Relaxed structures from a DFT study of a Ge dangling bond (backed by two Ge and one O) near the interface of GeO2 on Ge(001)

They can include metastable forms and reference structures, such as a clean host or a free molecule. Learned potentials proposed many of the starting structures, and made any amorphous part.

A reaction's end (Ge124H8O64), relaxed in r2SCAN:
196
Lattice="11.3532 0 0 0 11.3532 0 0.4811 -0.3806 28.5721" pbc="T T T"
O 5.015 4.808 0.103
H 4.349 9.277 0.054
O 5.785 0.571 0.577
O 3.16 2.817 0.818
O 8.575 8.221 0.785
H 11.149 5.418 1.023
Ge 7.211 1.365 1.303
Ge 2.029 7.43 1.276
Ge 9.758 9.466 1.307
Ge 1.966 1.641 1.432
Ge 4.281 4.017 1.509
Ge 10.182 4.348 1.524
Ge 3.862 9.159 1.48
Ge 7.451 7.101 1.655
Ge 0.193 8.388 2.65
Ge 8.6 11.182 2.641
Ge 2.943 5.626 2.737
Ge 3.051 11.169 2.697
Ge 0.179 2.738 2.751
Ge 5.916 2.779 2.828
Ge 5.733 8.345 2.852
Ge 8.743 5.584 3.021
Ge 10.069 1.25 4.082
Ge 1.523 9.869 4.143
Ge 4.489 1.244 4.152
Ge 1.554 4.186 4.184
Ge 7.187 9.85 4.164
Ge 7.261 4.158 4.314
Ge 4.395 6.896 4.27
Ge 10.218 7.034 4.261
Ge 3.022 2.714 5.528
Ge 8.71 2.676 5.596
Ge 2.961 8.411 5.574
Ge 8.678 8.447 5.563
Ge 0.112 11.244 5.585
Ge 5.812 5.535 5.707
Ge 0.205 5.569 5.678
Ge 5.854 11.243 5.653
Ge 1.57 1.321 6.963
Ge 10.108 4.122 7.024
Ge 7.272 7.016 7.006
Ge 4.404 9.808 7.011
Ge 10.069 9.834 7.04
Ge 7.288 1.295 7.054
Ge 4.397 4.089 7.063
Ge 1.61 6.99 7.068
Ge 2.98 -0.105 8.388
Ge 0.184 2.718 8.44
Ge 8.674 5.566 8.398
Ge 0.145 8.393 8.439
Ge 5.842 8.407 8.441
Ge 8.68 -0.112 8.492
Ge 5.849 2.698 8.458
Ge 3.013 5.552 8.481
Ge 4.392 1.285 9.841
Ge 7.271 4.162 9.826
Ge 1.593 9.815 9.817
Ge 10.128 1.305 9.884
Ge 1.581 4.129 9.893
Ge 4.455 6.975 9.883
Ge 10.073 6.962 9.852
Ge 7.24 9.821 9.896
Ge 8.7 2.778 11.245
Ge 5.772 -0.122 11.283
Ge 3.024 2.708 11.301
Ge 5.867 5.535 11.285
Ge 11.49 5.554 11.278
Ge 3.018 8.425 11.257
Ge 8.664 8.374 11.289
Ge 0.204 11.199 11.262
Ge 7.194 1.391 12.579
Ge 1.583 6.996 12.635
Ge 1.629 1.232 12.698
Ge 4.449 4.14 12.726
Ge 10.1 4.149 12.742
Ge 7.245 6.954 12.728
Ge 10.139 9.779 12.669
Ge 4.383 9.823 12.768
Ge 8.624 -0.067 13.847
Ge 11.557 2.644 14.054
Ge 2.986 5.591 14.054
Ge 5.778 8.348 14.142
Ge 11.582 8.361 14.144
Ge 5.858 2.724 14.175
Ge 8.694 5.599 14.179
Ge 3.002 -0.114 14.272
Ge 10.039 1.212 15.337
Ge 7.324 9.84 15.286
Ge 1.674 4.056 15.413
Ge 7.269 4.184 15.601
Ge 4.255 7.011 15.616
Ge 10.188 6.95 15.619
Ge 4.521 1.256 15.682
Ge 1.555 9.787 15.716
Ge 9.165 8.95 16.583
Ge 10.887 10.769 16.721
Ge 8.95 2.841 16.77
Ge 11.418 5.159 16.835
Ge 5.608 5.464 16.908
Ge 6.068 11.122 16.881
Ge 3.308 3.013 16.957
O 10.271 3.895 17.243
Ge 2.978 8.46 17.273
O 4.473 4.239 17.526
H 6.968 0.62 17.773
H 8.506 5.996 18.145
O 6.217 6.516 18.215
O 8.353 8.874 18.174
O 10.807 0.203 18.325
O 8.45 2.151 18.329
O 2.47 2.494 18.433
O 0.831 5.312 18.41
H 1.492 6.033 18.417
Ge 4.75 9.742 18.387
H 9.106 5.732 18.497
O 2.108 7.579 18.645
O 3.986 -0.243 19.216
O 10.67 7.658 19.327
O 6.814 3.969 19.579
Ge 9.157 8.499 19.679
O 5.491 8.79 19.698
Ge 8.289 3.023 19.826
Ge 6.331 7.259 19.803
O 1.095 9.867 19.799
Ge 0.934 8.131 19.858
Ge 11.033 10.899 19.92
Ge 2.631 2.972 20.109
O 9.732 3.949 20.123
O 3.908 4.155 20.257
O 7.945 7.537 20.473
O 9.648 9.971 20.503
Ge 5.549 4.415 20.73
O 1.254 3.745 20.809
Ge 4.008 0.217 20.89
O 11.4 0.877 20.951
O 5.668 6.142 20.993
O 2.91 1.543 21.072
O 8.069 1.917 21.156
O 5.643 0.672 21.322
Ge 10.973 3.921 21.351
O 1.227 7.643 21.506
O 3.528 10.204 21.855
Ge 6.597 1.899 22.106
O 10.83 5.493 22.055
O 5.905 3.51 22.185
O 5.698 8.405 22.583
Ge 11.176 1.171 22.665
O 10.598 2.816 22.657
Ge 0.398 6.759 22.785
O 10.039 0.008 23.246
Ge 4.426 9.491 23.162
O 3.427 2.835 23.607
O 10.431 7.591 23.631
O 1.256 1.019 23.66
O 7.004 1.509 23.74
O 7.699 6.414 23.721
Ge 6.109 7.167 23.782
O 1.682 6.264 23.873
H 3.936 3.549 24.009
O 4.659 6.139 23.96
O 3.221 8.629 24.087
O 5.02 10.824 24.131
Ge 3.169 6.941 24.535
Ge 6.558 0.087 24.641
Ge 2.103 2.246 24.573
Ge 9.234 6.736 24.616
O 7.918 10.338 24.627
Ge 9.512 -0.279 24.896
O 1.019 3.576 24.884
O 10.053 5.26 25.094
O 6.017 8.229 25.187
O 10.479 9.789 25.552
H 9.48 0.969 25.752
O 2.793 1.505 26
Ge 11.243 4.319 25.971
O 8.73 7.632 26.048
O 6.407 0.672 26.285
O 3.071 6.713 26.269
Ge 7.084 8.013 26.54
O 1.703 10.172 26.478
O 10.384 3.008 26.774
O 11.791 7.726 26.907
Ge 11.52 9.446 26.883
Ge 2.648 0.149 27.07
O 0.848 5.109 27.217
O 6.382 6.607 27.295
Ge 1.727 6.633 27.418
O 6.903 9.458 27.511
O 4.187 10.772 27.473
O 8.128 4.358 27.64
Ge 5.928 10.937 27.553
Ge 9.361 3.225 28.197
Ge 6.952 5.403 28.438
O 10.802 9.919 28.414
O 1.768 0.656 28.496
O 8.602 1.654 28.505

A reaction's end (Ge124H8O64), relaxed in r2SCAN:
196
Lattice="11.3532 0 0 0 11.3532 0 0.4811 -0.3806 28.5721" pbc="T T T"
H 4.306 9.27 0.034
O 5.072 4.691 0.095
O 5.727 0.593 0.554
O 3.142 2.811 0.803
O 8.568 8.226 0.777
H 11.129 5.41 0.994
Ge 7.159 1.368 1.292
Ge 2.008 7.436 1.308
Ge 9.734 9.491 1.286
Ge 1.955 1.634 1.424
Ge 4.271 3.992 1.507
Ge 10.171 4.348 1.527
Ge 3.853 9.159 1.469
Ge 7.458 7.102 1.655
Ge 0.183 8.424 2.641
Ge 8.586 11.202 2.619
Ge 0.185 2.746 2.738
Ge 2.955 5.63 2.722
Ge 3.06 11.176 2.681
Ge 5.905 2.78 2.837
Ge 5.741 8.357 2.827
Ge 8.757 5.599 3.021
Ge 4.497 1.241 4.147
Ge 10.077 1.261 4.057
Ge 1.534 9.889 4.125
Ge 7.198 9.859 4.144
Ge 1.573 4.191 4.164
Ge 4.417 6.904 4.243
Ge 10.236 7.056 4.246
Ge 7.274 4.167 4.295
Ge 3.047 2.729 5.506
Ge 2.991 8.43 5.535
Ge 8.704 8.469 5.54
Ge 8.738 2.696 5.568
Ge 0.24 5.593 5.649
Ge 0.137 11.268 5.559
Ge 5.881 11.255 5.635
Ge 5.842 5.556 5.682
Ge 1.604 1.339 6.934
Ge 7.327 1.312 7.018
Ge 4.435 4.107 7.028
Ge 10.146 4.145 6.987
Ge 1.658 7.012 7.027
Ge 7.311 7.033 6.974
Ge 4.436 9.818 6.979
Ge 10.108 9.853 7.008
Ge 3.029 -0.081 8.35
Ge 0.232 2.75 8.397
Ge 5.903 2.727 8.413
Ge 3.067 5.584 8.436
Ge 8.727 5.595 8.364
Ge 0.207 8.421 8.393
Ge 5.893 8.431 8.399
Ge 8.732 -0.084 8.45
Ge 4.459 1.309 9.788
Ge 10.187 1.335 9.834
Ge 1.639 4.164 9.835
Ge 7.331 4.183 9.785
Ge 4.521 6.996 9.836
Ge 10.148 6.992 9.799
Ge 1.651 9.842 9.778
Ge 7.301 9.844 9.841
Ge 0.266 -0.112 11.21
Ge 5.858 -0.086 11.225
Ge 3.097 2.75 11.222
Ge 8.772 2.804 11.198
Ge 0.208 5.583 11.225
Ge 5.944 5.569 11.239
Ge 8.755 8.42 11.221
Ge 3.102 8.461 11.2
Ge 7.292 1.407 12.538
Ge 1.708 1.289 12.61
Ge 1.67 7.028 12.557
Ge 7.368 6.987 12.643
Ge 10.197 9.84 12.624
Ge 4.527 4.155 12.66
Ge 10.176 4.175 12.689
Ge 4.484 9.862 12.698
Ge 8.718 -0.006 13.872
Ge 0.289 2.678 13.994
Ge 3.081 5.625 13.969
Ge 0.325 8.426 14.029
Ge 5.95 8.409 14.029
Ge 5.959 2.747 14.104
Ge 8.783 5.626 14.127
Ge 3.095 -0.037 14.152
Ge 1.753 4.101 15.337
Ge 7.419 9.886 15.305
Ge 10.168 1.271 15.364
Ge 4.464 7.047 15.414
Ge 7.364 4.19 15.549
Ge 10.296 7.027 15.504
Ge 1.671 9.868 15.541
Ge 4.625 1.284 15.596
Ge 9.283 8.964 16.565
Ge 11.499 5.253 16.726
Ge 11.032 10.781 16.699
Ge 9.069 2.925 16.791
Ge 3.411 3.049 16.836
Ge 5.703 5.485 16.819
Ge 3.093 8.429 16.882
Ge 6.071 11.109 16.893
O 10.247 4.143 17.298
O 4.512 4.315 17.453
H 2.155 7.483 17.613
H 6.957 0.613 17.799
O 6.405 6.44 18.142
O 8.51 8.655 18.133
O 1.049 5.477 18.247
O 11.023 0.169 18.323
O 2.585 2.412 18.271
Ge 4.669 9.67 18.291
O 8.616 2.226 18.361
H 0.778 4.772 18.869
O 3.864 10.993 19.159
H 2.042 6.369 19.351
O 6.713 3.865 19.497
O 5.453 8.719 19.576
Ge 6.313 7.205 19.719
O 10.671 7.404 19.66
Ge 9.195 8.357 19.712
O 1.075 9.603 19.732
Ge 8.255 3.067 19.842
Ge 11.109 10.751 19.885
Ge 2.577 2.868 19.955
O 2.257 7.03 20.039
O 0.981 3.557 20.222
O 3.771 4.113 20.22
O 9.553 4.141 20.323
Ge 0.85 7.98 20.366
O 9.64 9.919 20.392
O 7.878 7.509 20.473
Ge 5.444 4.362 20.629
Ge 3.944 0.142 20.819
O 5.58 6.084 20.864
O 11.471 0.687 20.974
O 2.837 1.483 20.979
O 8.018 1.913 21.132
O 5.576 0.645 21.212
Ge 10.991 3.925 21.305
O 3.481 10.152 21.823
O 11.37 5.478 21.948
Ge 6.516 1.865 22.036
O 5.796 3.466 22.095
O 0.718 8.164 22.099
Ge 11.181 1.08 22.644
O 10.731 2.775 22.581
O 5.579 8.277 22.627
Ge 11.559 6.804 23.055
O 9.95 0.033 23.247
Ge 4.347 9.439 23.154
O 3.323 2.798 23.553
O 1.208 0.937 23.71
O 6.908 1.478 23.676
O 10.016 7.354 23.665
H 3.791 3.57 23.895
O 7.423 6.167 23.919
Ge 5.914 7.068 23.878
O 4.43 6.099 24.051
O 3.125 8.648 24.119
O 4.971 10.785 24.079
O 1.435 6.371 24.229
Ge 6.497 0.062 24.602
Ge 2.049 2.201 24.578
O 7.852 10.306 24.608
Ge 3.019 6.998 24.675
Ge 8.966 6.514 24.772
O 0.976 3.538 24.902
Ge 9.457 11.01 24.89
O 9.946 5.109 25.146
O 5.882 8.187 25.243
O 10.415 9.686 25.504
H 9.446 0.865 25.805
O 2.77 1.486 26
Ge 11.219 4.262 26.017
O 6.339 0.658 26.243
O 8.564 7.501 26.164
O 3.034 6.842 26.417
O 1.615 10.176 26.457
Ge 6.93 7.977 26.612
O 10.401 2.943 26.843
Ge 11.441 9.437 26.877
O 11.7 7.722 27.022
Ge 2.591 0.126 27.062
O 0.828 5.099 27.224
O 6.223 6.6 27.412
Ge 1.655 6.641 27.504
O 6.84 9.466 27.515
O 4.131 10.742 27.451
Ge 5.867 10.948 27.535
O 8.157 4.412 27.614
Ge 9.329 3.223 28.215
O 10.707 9.971 28.38
O 1.737 0.635 28.501
O 8.52 1.677 28.486
Ge 6.939 5.38 28.46

A reaction's end (Ge124H8O64), relaxed in r2SCAN:
196
Lattice="11.3532 0 0 0 11.3532 0 0.4811 -0.3806 28.5721" pbc="T T T"
O 5.011 4.807 0.101
H 4.359 9.255 0.054
O 5.786 0.541 0.596
O 3.161 2.81 0.814
O 8.576 8.214 0.78
H 11.147 5.404 1.014
Ge 7.211 1.353 1.307
Ge 2.029 7.422 1.273
Ge 9.76 9.457 1.308
Ge 1.966 1.635 1.429
Ge 4.28 4.011 1.505
Ge 10.18 4.338 1.522
Ge 3.863 9.15 1.479
Ge 7.451 7.096 1.651
Ge 0.193 8.379 2.648
Ge 8.602 11.174 2.642
Ge 0.178 2.73 2.748
Ge 2.941 5.619 2.735
Ge 3.05 11.162 2.692
Ge 5.914 2.773 2.824
Ge 5.734 8.338 2.85
Ge 8.74 5.576 3.016
Ge 4.485 1.239 4.147
Ge 10.068 1.245 4.082
Ge 1.521 9.864 4.138
Ge 1.549 4.181 4.182
Ge 7.184 9.845 4.162
Ge 7.256 4.153 4.309
Ge 4.394 6.891 4.267
Ge 10.213 7.028 4.257
Ge 3.017 2.709 5.523
Ge 8.705 2.672 5.593
Ge 2.959 8.407 5.569
Ge 8.673 8.441 5.56
Ge 0.11 11.238 5.582
Ge 5.849 11.239 5.648
Ge 5.809 5.529 5.705
Ge 0.198 5.564 5.675
Ge 1.565 1.318 6.96
Ge 7.281 1.292 7.049
Ge 10.098 4.12 7.022
Ge 7.267 7.012 7.003
Ge 4.398 9.807 7.008
Ge 10.064 9.828 7.035
Ge 4.39 4.087 7.057
Ge 1.604 6.987 7.059
Ge 2.974 -0.107 8.386
Ge 0.176 2.716 8.433
Ge 8.667 5.567 8.4
Ge 0.142 8.39 8.433
Ge 5.834 8.403 8.435
Ge 5.841 2.695 8.451
Ge 3.002 5.55 8.473
Ge 8.673 11.235 8.483
Ge 4.386 1.288 9.839
Ge 7.256 4.163 9.823
Ge 1.587 9.812 9.813
Ge 10.119 1.301 9.873
Ge 1.569 4.131 9.884
Ge 4.438 6.976 9.874
Ge 10.075 6.961 9.85
Ge 7.236 9.814 9.887
Ge 8.694 2.778 11.23
Ge 5.768 -0.128 11.269
Ge 3.007 2.714 11.292
Ge 5.84 5.536 11.277
Ge 11.489 5.554 11.283
Ge 3.006 8.424 11.26
Ge 8.665 8.372 11.284
Ge 0.195 11.198 11.253
Ge 7.191 1.386 12.557
Ge 1.616 1.234 12.685
Ge 10.09 4.142 12.734
Ge 4.412 4.153 12.727
Ge 7.235 6.948 12.701
Ge 1.579 6.994 12.651
Ge 10.134 9.785 12.67
Ge 4.381 9.826 12.758
Ge 8.63 -0.047 13.846
Ge 11.548 2.641 14.05
Ge 5.834 2.713 14.127
Ge 2.975 5.607 14.102
Ge 5.797 8.355 14.114
Ge 8.652 5.573 14.154
Ge 11.567 8.361 14.154
Ge 2.988 -0.107 14.252
Ge 7.319 9.86 15.266
Ge 10.043 1.215 15.359
Ge 1.607 4.066 15.445
Ge 4.507 1.275 15.649
Ge 7.231 4.14 15.569
Ge 10.111 6.94 15.59
Ge 4.304 7.068 15.619
Ge 1.575 9.801 15.713
H 1.494 6.899 16.201
Ge 9.145 8.957 16.569
Ge 10.894 10.753 16.723
Ge 6.091 -0.171 16.847
Ge 8.88 2.803 16.795
Ge 11.272 5.147 16.839
Ge 3.316 3.05 16.929
Ge 5.63 5.468 16.878
H 1.605 6.758 16.928
O 10.054 3.987 17.349
Ge 3.08 8.565 17.283
O 4.461 4.283 17.53
H 7.019 0.711 17.674
O 6.411 6.43 18.165
O 8.362 8.893 18.173
O 10.809 0.159 18.34
O 8.43 2.1 18.37
O 2.505 2.488 18.405
O 0.745 5.466 18.374
Ge 4.844 9.808 18.402
O 2.294 7.68 18.669
H 0.647 4.706 18.973
O 10.725 7.691 19.212
O 4.059 -0.207 19.259
O 6.727 3.88 19.569
Ge 9.204 8.473 19.648
O 5.602 8.778 19.641
Ge 6.407 7.226 19.728
Ge 8.233 2.994 19.849
Ge 1.005 8.088 19.785
O 1.12 9.842 19.837
Ge 11.049 10.846 19.932
Ge 2.606 2.947 20.086
O 9.633 3.97 20.195
O 3.838 4.152 20.343
O 8.023 7.447 20.414
O 1.082 3.714 20.483
O 9.663 9.923 20.523
Ge 5.51 4.422 20.728
Ge 3.982 0.238 20.932
O 5.659 6.153 20.911
O 11.381 0.842 20.959
O 2.82 1.527 21.07
O 8.035 1.924 21.214
O 5.584 0.744 21.406
Ge 10.925 3.878 21.365
O 1.235 7.572 21.442
O 3.523 10.211 21.882
O 10.868 5.441 22.083
Ge 6.567 1.957 22.168
O 5.899 3.579 22.216
O 5.705 8.414 22.583
Ge 11.201 1.11 22.676
O 10.674 2.776 22.684
Ge 0.424 6.745 22.759
Ge 4.435 9.494 23.18
O 10.037 -0.016 23.262
O 3.405 2.814 23.58
O 10.454 7.573 23.609
O 1.271 0.971 23.687
O 7.715 6.42 23.7
O 6.968 1.56 23.801
O 1.707 6.253 23.85
Ge 6.124 7.172 23.774
O 4.676 6.138 23.946
H 3.912 3.543 23.958
O 3.231 8.623 24.099
O 5.017 10.825 24.158
Ge 3.185 6.931 24.529
Ge 2.109 2.221 24.583
Ge 9.251 6.727 24.599
O 7.905 10.36 24.636
Ge 6.546 0.109 24.67
Ge 9.508 -0.283 24.914
O 1.032 3.554 24.898
O 10.06 5.246 25.085
O 6.029 8.224 25.185
O 10.459 9.772 25.567
H 9.495 0.969 25.764
O 2.829 1.494 26
Ge 11.245 4.306 25.971
O 8.742 7.618 26.033
O 6.398 0.671 26.32
O 3.08 6.689 26.261
Ge 7.098 8.002 26.535
O 1.692 10.185 26.457
O 10.382 2.998 26.773
O 0.455 7.722 26.894
Ge 11.524 9.44 26.883
Ge 2.656 0.139 27.07
O 0.846 5.103 27.214
O 6.393 6.594 27.284
Ge 1.735 6.622 27.413
O 6.916 9.444 27.51
O 4.185 10.744 27.484
O 8.125 4.343 27.639
Ge 5.926 10.914 27.572
Ge 9.358 3.211 28.196
Ge 6.953 5.394 28.434
O 10.819 9.908 28.419
O 1.77 0.652 28.49
O 8.597 1.639 28.502

A reaction's end (Ge124H8O64), relaxed in HSE06:
196
Lattice="11.3532 0 0 0 11.3532 0 0.4811 -0.3806 28.5721" pbc="T T T"
O 5 4.841 0.129
H 4.324 9.278 0.066
O 5.815 0.542 0.585
O 3.148 2.834 0.843
O 8.565 8.234 0.808
H 11.148 5.443 1.043
Ge 7.21 1.358 1.328
Ge 2.023 7.426 1.301
Ge 9.754 9.471 1.312
Ge 1.957 1.654 1.437
Ge 4.27 4.03 1.519
Ge 10.179 4.369 1.537
Ge 3.847 9.165 1.498
Ge 7.44 7.112 1.659
Ge 0.179 8.393 2.655
Ge 3.031 11.18 2.704
Ge 8.599 11.185 2.657
Ge 0.168 2.749 2.754
Ge 5.9 2.782 2.828
Ge 2.934 5.632 2.757
Ge 5.722 8.352 2.861
Ge 8.725 5.594 3.026
Ge 10.057 1.266 4.088
Ge 1.501 9.881 4.142
Ge 4.467 1.257 4.152
Ge 1.534 4.199 4.193
Ge 7.17 9.862 4.169
Ge 7.239 4.168 4.312
Ge 4.379 6.911 4.28
Ge 10.196 7.05 4.261
Ge 3.003 2.727 5.526
Ge 8.689 2.692 5.592
Ge 2.938 8.429 5.57
Ge 8.658 8.461 5.562
Ge 0.094 11.257 5.585
Ge 5.832 11.259 5.65
Ge 5.795 5.545 5.708
Ge 0.177 5.589 5.675
Ge 1.548 1.339 6.957
Ge 7.26 1.318 7.046
Ge 10.076 4.147 7.018
Ge 7.25 7.033 6.999
Ge 4.375 9.83 7.005
Ge 10.043 9.853 7.035
Ge 4.373 4.104 7.058
Ge 1.577 7.016 7.06
Ge 2.954 -0.082 8.385
Ge 0.156 2.743 8.419
Ge 8.644 5.59 8.399
Ge 5.814 8.426 8.421
Ge 11.471 8.422 8.439
Ge 8.65 -0.092 8.476
Ge 5.823 2.717 8.456
Ge 2.977 5.571 8.456
Ge 4.363 1.307 9.84
Ge 7.229 4.193 9.827
Ge 4.406 7.001 9.844
Ge 10.044 6.992 9.847
Ge 1.559 9.852 9.82
Ge 10.092 1.339 9.853
Ge 1.551 4.151 9.87
Ge 7.206 9.844 9.872
Ge 11.518 -0.092 11.245
Ge 8.673 2.801 11.223
Ge 2.99 8.448 11.237
Ge 5.743 -0.112 11.269
Ge 2.984 2.736 11.287
Ge 5.785 5.564 11.258
Ge 11.471 5.579 11.255
Ge 8.625 8.41 11.273
Ge 7.163 1.412 12.546
Ge 1.565 7.015 12.614
Ge 10.098 9.843 12.634
Ge 1.587 1.284 12.701
Ge 4.381 4.17 12.727
Ge 10.085 4.169 12.707
Ge 7.159 6.996 12.668
Ge 4.346 9.838 12.755
Ge 8.595 -0.013 13.848
Ge 8.602 5.61 14.043
Ge 5.805 2.727 14.118
Ge 11.557 2.725 14.087
Ge 2.924 5.616 14.094
Ge 5.741 8.376 14.148
Ge 11.551 8.421 14.058
Ge 2.958 -0.095 14.236
Ge 10.027 1.274 15.331
Ge 7.268 9.906 15.281
Ge 10.059 7.021 15.389
Ge 7.235 4.187 15.493
Ge 4.431 1.315 15.631
Ge 1.577 4.174 15.551
Ge 4.232 7.023 15.641
Ge 1.511 9.804 15.676
Ge 9.124 8.975 16.513
Ge 8.905 2.905 16.74
Ge 10.849 10.791 16.682
Ge 5.991 -0.148 16.845
Ge 11.192 5.38 16.76
Ge 5.651 5.445 16.856
Ge 3.305 3.083 16.98
O 10.044 4.133 17.256
Ge 2.95 8.51 17.256
O 4.686 4.089 17.47
H 6.897 0.706 17.73
H 11.503 6.048 18.072
O 6.439 6.383 18.145
O 8.424 8.774 18.136
O 10.827 0.176 18.307
O 8.478 2.159 18.294
O 2.681 2.306 18.442
O 2.292 5.02 18.445
Ge 4.755 9.756 18.362
H 2.403 5.977 18.578
O 2.108 7.64 18.658
H 1.555 4.785 19.024
O 4.032 11.055 19.301
O 10.721 7.622 19.445
O 6.853 3.916 19.6
O 5.528 8.69 19.554
Ge 6.39 7.184 19.697
Ge 9.186 8.454 19.663
Ge 8.322 2.98 19.814
Ge 0.977 8.162 19.91
O 1.083 9.889 19.862
Ge 11.008 10.896 19.907
Ge 2.703 2.851 20.097
O 9.735 3.924 20.167
O 3.982 3.967 20.431
O 7.971 7.48 20.423
O 9.622 9.957 20.448
O 1.192 3.658 20.47
Ge 5.618 4.372 20.758
O 5.649 6.11 20.877
Ge 4.024 0.18 20.959
O 11.35 0.862 20.954
O 2.843 1.442 21.108
O 8.099 1.856 21.13
Ge 11.032 3.863 21.32
O 5.619 0.742 21.378
O 1.306 7.65 21.54
O 3.591 10.161 21.921
O 11.023 5.447 21.986
Ge 6.666 1.902 22.132
O 6.072 3.546 22.232
O 5.728 8.343 22.602
Ge 11.23 1.13 22.675
O 10.748 2.804 22.666
Ge 0.48 6.731 22.792
Ge 4.492 9.443 23.215
O 10.081 0.004 23.279
O 3.432 2.835 23.618
O 10.474 7.508 23.613
O 1.299 0.984 23.676
O 7.746 6.374 23.733
O 7.076 1.482 23.753
Ge 6.159 7.123 23.801
O 1.754 6.244 23.884
H 3.941 3.548 24.015
O 4.713 6.102 24.005
O 5.109 10.784 24.144
O 3.303 8.589 24.159
Ge 2.137 2.212 24.593
Ge 9.276 6.69 24.622
Ge 3.228 6.901 24.581
Ge 6.623 0.077 24.666
O 7.981 10.335 24.67
Ge 9.577 -0.305 24.928
O 1.05 3.519 24.95
O 10.099 5.226 25.109
O 6.086 8.204 25.181
O 10.544 9.757 25.559
H 9.568 0.937 25.794
O 2.848 1.461 25.994
Ge 11.268 4.282 26.007
O 8.77 7.603 26.037
O 6.446 0.651 26.304
O 3.095 6.657 26.304
Ge 7.133 7.997 26.542
O 1.738 10.155 26.516
O 10.382 2.999 26.807
O 0.491 7.712 26.948
Ge 11.561 9.422 26.907
Ge 2.686 0.131 27.087
O 0.86 5.091 27.241
O 6.426 6.593 27.282
Ge 1.755 6.598 27.452
O 6.921 9.434 27.506
O 4.225 10.764 27.481
Ge 5.961 10.917 27.566
O 8.11 4.326 27.68
Ge 9.36 3.217 28.224
Ge 6.949 5.4 28.446
O 10.819 9.899 28.418
O 1.798 0.663 28.491
O 8.626 1.649 28.556
